Relaxed structures: Fd-3m Si(100) on Fm-3m CaO(100)

4 cells of Si(100) on 5 of CaO(100), with [01-1] along [01-3]; the film is strained by −1.3% and −1.3% in the plane and +1.2% along its normal. The learned potential PET-MAD placed the film on the substrate, for up to three pairs of terminations. DFT then relaxed up to 6 Å on each side of the interface, with the rest of the substrate held and the rest of the film rigid, and the same atoms of each slab alone.

The interface (Ca40H8O40Si68), relaxed in r2SCAN+rVV10:
156
Lattice="3.3892 6.7783 0 -6.7783 3.3892 0 0 0 56" pbc="T T F"
Ca -1.694 1.692 6.669
O -3.39 3.386 6.7
O -0.001 3.386 6.7
Ca -5.083 5.081 6.669
Ca -1.694 5.081 6.669
Ca 1.696 5.081 6.669
O -3.39 6.775 6.7
O -0.001 6.775 6.7
O 3.389 6.775 6.7
Ca -1.694 8.47 6.669
O -1.695 1.694 9.044
Ca -6.778 3.388 9.035
Ca -3.389 3.388 9.035
Ca 0.001 3.388 9.035
O -5.085 5.084 9.044
O -1.695 5.084 9.044
O 1.694 5.084 9.044
Ca -3.389 6.777 9.035
Ca 0.001 6.777 9.035
O -1.695 8.473 9.044
O 0 0 11.426
Ca -1.695 1.695 11.426
O -3.389 3.389 11.426
O 0 3.389 11.426
Ca -5.084 5.084 11.426
Ca -1.695 5.084 11.426
Ca 1.695 5.084 11.426
O -3.389 6.778 11.426
O 0 6.778 11.426
Ca -1.695 8.473 11.426
Ca 0 0 13.823
O -1.695 1.695 13.823
Ca -3.389 3.389 13.823
Ca 0 3.389 13.823
O -5.084 5.084 13.823
O -1.695 5.084 13.823
O 1.695 5.084 13.823
Ca -3.389 6.778 13.823
Ca 0 6.778 13.823
O -1.695 8.473 13.823
O 0 0 16.219
Ca -1.695 1.695 16.219
O -3.389 3.389 16.219
O 0 3.389 16.219
Ca -5.084 5.084 16.219
Ca -1.695 5.084 16.219
Ca 1.695 5.084 16.219
O -3.389 6.778 16.219
O 0 6.778 16.219
Ca -1.695 8.473 16.219
Ca 0 0 18.616
O -1.695 1.695 18.616
Ca -3.389 3.389 18.616
Ca 0 3.389 18.616
O -5.084 5.084 18.616
O -1.695 5.084 18.616
O 1.695 5.084 18.616
Ca -3.389 6.778 18.616
Ca 0 6.778 18.616
O -1.695 8.473 18.616
Ca -1.693 1.686 20.918
O -0.042 0.031 21.047
O -3.364 3.356 21.005
O -0.033 3.358 21.043
Ca -5.115 5.089 21
Ca -1.691 5.079 20.992
Ca 1.7 5.105 21.049
O -3.403 6.776 20.987
Ca -1.704 8.472 20.995
O 0.035 6.806 21.05
O -1.68 5 23.239
O -1.682 8.432 23.222
O -5.137 5.116 23.261
Ca -3.467 3.504 23.376
O 1.684 5.123 23.372
Ca -3.407 6.774 23.381
Ca 0.078 3.443 23.49
Ca -0.142 6.705 23.498
Ca -3.259 10.065 23.625
O -1.65 1.715 24.306
Si -2.034 1.957 25.93
Si -4.215 3.061 26.137
Si -2.377 6.43 26.226
Si -0.373 5.403 26.72
Si -0.439 3.161 27.322
Si 1.368 6.785 27.365
Si -3.613 4.859 27.489
Si -1.891 8.322 27.529
Si -5.396 5.795 28.71
Si -3.7 9.199 28.738
Si -1.981 4.068 28.928
Si -0.26 7.512 28.955
Si -4.526 7.479 30.149
Si -6.2 4.093 30.158
Si -2.774 2.387 30.303
Si -1.086 5.766 30.254
Si -1.101 1.539 31.599
Si -4.49 3.234 31.599
Si 0.594 4.928 31.599
Si -2.795 6.623 31.599
Si -0.253 3.233 32.973
Si -3.643 4.928 32.973
Si 1.441 6.623 32.973
Si -1.948 8.317 32.973
Si -1.948 4.081 34.348
Si -5.337 5.775 34.348
Si -0.253 7.47 34.348
Si -3.643 9.165 34.348
Si -2.795 2.386 35.722
Si -6.184 4.081 35.722
Si -1.101 5.775 35.722
Si -4.49 7.47 35.722
Si -1.101 1.539 37.096
Si -4.49 3.234 37.096
Si 0.594 4.928 37.096
Si -2.795 6.623 37.096
Si -0.253 3.233 38.47
Si -3.643 4.928 38.47
Si 1.441 6.623 38.47
Si -1.948 8.317 38.47
Si -1.948 4.081 39.844
Si -5.337 5.775 39.844
Si -0.253 7.47 39.844
Si -3.643 9.165 39.844
Si -2.795 2.386 41.218
Si -6.184 4.081 41.218
Si -1.101 5.775 41.218
Si -4.49 7.47 41.218
Si -1.101 1.539 42.593
Si -4.49 3.234 42.593
Si 0.594 4.928 42.593
Si -2.795 6.623 42.593
Si -0.254 3.233 43.962
Si -3.643 4.928 43.962
Si 1.441 6.622 43.962
Si -1.948 8.317 43.962
Si -1.959 4.059 45.334
Si -5.348 5.754 45.334
Si -0.265 7.449 45.334
Si -3.654 9.143 45.334
Si -2.81 2.365 46.705
Si -6.199 4.06 46.705
Si -1.116 5.755 46.705
Si -4.505 7.449 46.705
Si -0.967 1.814 48.011
Si -4.356 3.509 48.011
Si 0.728 5.203 48.011
Si -2.661 6.898 48.011
H -0.314 3.132 48.217
H -3.703 4.827 48.217
H 1.38 6.521 48.217
H -2.009 8.216 48.217
H -1.205 1.331 49.395
H -4.594 3.026 49.395
H 0.49 4.72 49.395
H -2.899 6.415 49.395

The strained slab of Fd-3m Si(100) alone (H8Si68), relaxed in r2SCAN+rVV10:
76
Lattice="3.3892 6.7783 0 -6.7783 3.3892 0 0 0 38.4" pbc="T T F"
Si -1.707 1.806 7.418
Si -2.369 6.374 7.417
Si -3.7 2.802 8.186
Si -0.377 5.377 8.186
Si -0.467 3.177 8.925
Si -3.609 5.002 8.925
Si 1.328 6.77 8.925
Si -2.016 8.188 8.925
Si -5.427 5.784 10.234
Si -3.733 9.173 10.234
Si -2.038 4.09 10.448
Si -0.344 7.479 10.448
Si -6.266 4.085 11.664
Si -4.589 7.483 11.665
Si -2.878 2.391 11.794
Si -1.199 5.788 11.794
Si -1.191 1.547 13.11
Si -4.581 3.242 13.11
Si 0.503 4.936 13.11
Si -2.886 6.631 13.11
Si -0.344 3.242 14.484
Si -3.733 4.936 14.484
Si 1.35 6.631 14.484
Si -2.039 8.325 14.484
Si -2.039 4.089 15.859
Si -5.428 5.784 15.859
Si -0.344 7.478 15.859
Si -3.733 9.173 15.859
Si -2.886 2.394 17.233
Si -6.275 4.089 17.233
Si -1.191 5.783 17.233
Si -4.581 7.478 17.233
Si -1.191 1.547 18.607
Si -4.581 3.242 18.607
Si 0.503 4.936 18.607
Si -2.886 6.631 18.607
Si -0.344 3.242 19.981
Si -3.733 4.936 19.981
Si 1.35 6.631 19.981
Si -2.039 8.325 19.981
Si -2.039 4.089 21.355
Si -5.428 5.784 21.355
Si -0.344 7.478 21.355
Si -3.733 9.173 21.355
Si -2.886 2.394 22.729
Si -6.275 4.089 22.729
Si -1.191 5.783 22.729
Si -4.581 7.478 22.729
Si -1.191 1.547 24.104
Si -4.581 3.242 24.104
Si 0.503 4.936 24.104
Si -2.886 6.631 24.104
Si -0.344 3.241 25.473
Si -3.733 4.936 25.473
Si 1.35 6.63 25.473
Si -2.039 8.325 25.473
Si -2.05 4.067 26.845
Si -5.439 5.762 26.845
Si -0.355 7.457 26.845
Si -3.745 9.151 26.845
Si -2.901 2.374 28.216
Si -6.29 4.068 28.216
Si -1.206 5.763 28.216
Si -4.596 7.457 28.216
Si -1.057 1.822 29.522
Si -4.447 3.517 29.522
Si 0.637 5.211 29.522
Si -2.752 6.906 29.522
H -0.405 3.14 29.728
H -3.794 4.835 29.728
H 1.29 6.529 29.728
H -2.1 8.224 29.728
H -1.295 1.339 30.906
H -4.685 3.034 30.906
H 0.399 4.728 30.906
H -2.99 6.423 30.906
